Relaxed structures: Zn0.3125Cd0.6875Se/MgSe0.25Te0.75 on GaSb(001)

Each layer is strained to the substrate's lattice, and an alloy is one quasirandom cell.

Bulk Zn0.3125Cd0.6875Se, strained in its (001) plane (11 Cd, 16 Se and 5 Zn atoms), relaxed in r2SCAN+rVV10:
32
Lattice="8.6394 0 0 0 8.6394 0 0 0 11.5293" pbc="T T T"
Zn 4.323 0.043 0.719
Zn 8.637 0.04 0.721
Cd 4.33 4.279 0.72
Zn 8.635 4.278 0.722
Se 2.161 0.002 1.962
Se 6.481 0.127 2.022
Se 6.593 4.206 2.113
Se 2.047 4.32 2.055
Cd 2.142 2.133 3.512
Zn 6.494 2.146 3.482
Cd 2.143 6.508 3.509
Cd 6.498 6.51 3.485
Se 8.519 2.149 4.902
Se 4.435 2.162 4.868
Se 0.004 6.48 5.042
Se 4.317 6.476 5.006
Cd 0.009 0.045 6.484
Cd 4.306 0.047 6.472
Cd 0.01 4.266 6.496
Cd 4.308 4.271 6.484
Se 6.481 0 7.962
Se 2.15 0.125 8.035
Se 6.476 4.315 7.997
Se 2.162 4.195 8.07
Zn 2.144 2.142 9.47
Cd 6.508 2.14 9.487
Cd 2.13 6.497 9.462
Cd 6.505 6.495 9.479
Se 4.212 2.047 10.823
Se 0.115 2.158 10.914
Se 8.629 6.479 11.044
Se 4.324 6.594 10.95

Bulk MgSe0.25Te0.75, strained in its (001) plane (16 Mg, 4 Se and 12 Te atoms), relaxed in r2SCAN+rVV10:
32
Lattice="8.6394 0 0 0 8.6394 0 0 0 13.173" pbc="T T T"
Mg 0.002 4.19 0.721
Mg 4.316 4.201 0.739
Mg 4.206 0.119 0.847
Mg 0.114 0.118 0.85
Te 6.488 0.035 2.428
Se 2.153 0.08 2.437
Te 6.492 4.236 2.432
Te 2.148 4.281 2.441
Mg 2.161 6.616 3.941
Mg 2.068 2.071 4.104
Mg 6.492 6.454 4.056
Mg 6.609 2.131 4.215
Se 0.045 2.139 5.728
Te 4.308 2.155 5.728
Te 0.038 6.487 5.73
Te 4.293 6.484 5.717
Mg 0 0.116 7.328
Mg 0.001 4.192 7.306
Mg 4.32 0.004 7.432
Mg 4.318 4.317 7.439
Te 2.131 0.09 9.084
Te 6.509 0.065 9.091
Te 6.515 4.243 9.109
Te 2.121 4.273 9.086
Mg 2.135 6.506 10.674
Mg 6.505 6.492 10.709
Mg 6.452 2.132 10.945
Mg 2.134 2.184 10.898
Se 0.001 2.118 12.377
Se 4.277 2.129 12.381
Te 0.018 6.509 12.412
Te 4.305 6.508 12.383

A superlattice of the two layers (15 Cd, 24 Mg, 30 Se, 18 Te and 9 Zn atoms), relaxed in r2SCAN:
96
Lattice="8.6394 0 0 0 8.6394 0 0 0 37.023" pbc="T T T"
Zn 8.608 0.092 0.592
Zn 8.617 4.223 0.574
Cd 4.32 4.313 0.616
Zn 4.347 0.033 0.663
Se 2.14 0.017 1.872
Se 6.495 0.118 1.984
Se 6.595 4.205 2.031
Se 2.019 4.305 1.953
Zn 6.491 2.153 3.43
Cd 2.116 6.507 3.415
Cd 6.516 6.496 3.442
Cd 2.137 2.135 3.453
Se 4.427 2.165 4.824
Se 8.518 2.15 4.864
Se 4.299 6.475 4.932
Se 0.014 6.477 5.012
Cd 4.3 0.039 6.428
Cd 4.305 4.281 6.441
Cd 0.01 0.047 6.46
Cd 0.013 4.26 6.471
Se 6.474 0 7.943
Se 2.155 0.125 8.023
Se 6.471 4.317 7.973
Se 2.167 4.202 8.051
Cd 6.516 2.144 9.479
Zn 2.153 2.152 9.459
Cd 2.135 6.496 9.462
Cd 6.512 6.493 9.471
Se 4.219 2.057 10.832
Se 0.123 2.168 10.923
Se 4.332 6.579 10.964
Se 8.634 6.471 11.056
Zn 4.329 0.039 12.245
Zn 0.021 0.039 12.256
Zn 0.005 4.277 12.3
Cd 4.348 4.272 12.297
Se 2.175 0.003 13.521
Se 6.492 0.133 13.557
Se 2.06 4.319 13.648
Se 6.605 4.198 13.721
Cd 2.148 2.12 15.104
Zn 6.509 2.103 15.079
Cd 2.159 6.521 15.1
Cd 6.499 6.547 15.052
Se 4.44 2.121 16.494
Se 8.534 2.097 16.538
Se 0.001 6.527 16.633
Se 4.335 6.516 16.622
Mg 4.357 4.28 17.919
Mg 8.615 4.292 17.902
Mg 0.079 0.018 18.069
Mg 4.251 0.043 18.053
Se 2.16 0.039 19.606
Te 2.155 4.273 19.588
Te 6.487 0.021 19.68
Te 6.497 4.287 19.653
Mg 2.161 6.584 21.13
Mg 2.055 2.05 21.251
Mg 6.483 6.466 21.318
Mg 6.6 2.16 21.404
Se 0.048 2.142 22.911
Te 4.286 2.148 22.904
Te 0.056 6.483 22.949
Te 4.269 6.482 22.945
Mg 0.01 0.126 24.526
Mg 0.024 4.18 24.511
Mg 4.317 0.018 24.636
Mg 4.309 4.293 24.628
Te 2.133 0.073 26.3
Te 6.512 0.068 26.291
Te 2.133 4.246 26.302
Te 6.513 4.24 26.293
Mg 2.154 6.48 27.884
Mg 6.486 6.483 27.896
Mg 6.472 2.14 28.137
Mg 2.161 2.16 28.118
Se 0.015 2.142 29.579
Se 4.299 2.135 29.599
Te 0.011 6.497 29.596
Te 4.308 6.508 29.613
Mg 0.005 4.201 31.117
Mg 4.301 4.195 31.144
Mg 0.111 0.12 31.184
Mg 4.199 0.133 31.244
Se 2.119 0.07 32.808
Te 6.508 0.067 32.784
Te 6.488 4.255 32.831
Te 2.136 4.277 32.864
Mg 2.11 6.626 34.347
Mg 6.499 6.5 34.414
Mg 1.995 2.039 34.499
Mg 6.632 2.138 34.6
Te 4.293 2.05 36.033
Te 4.3 6.608 36.056
Se 0.017 2.142 36.18
Te 8.63 6.492 36.161
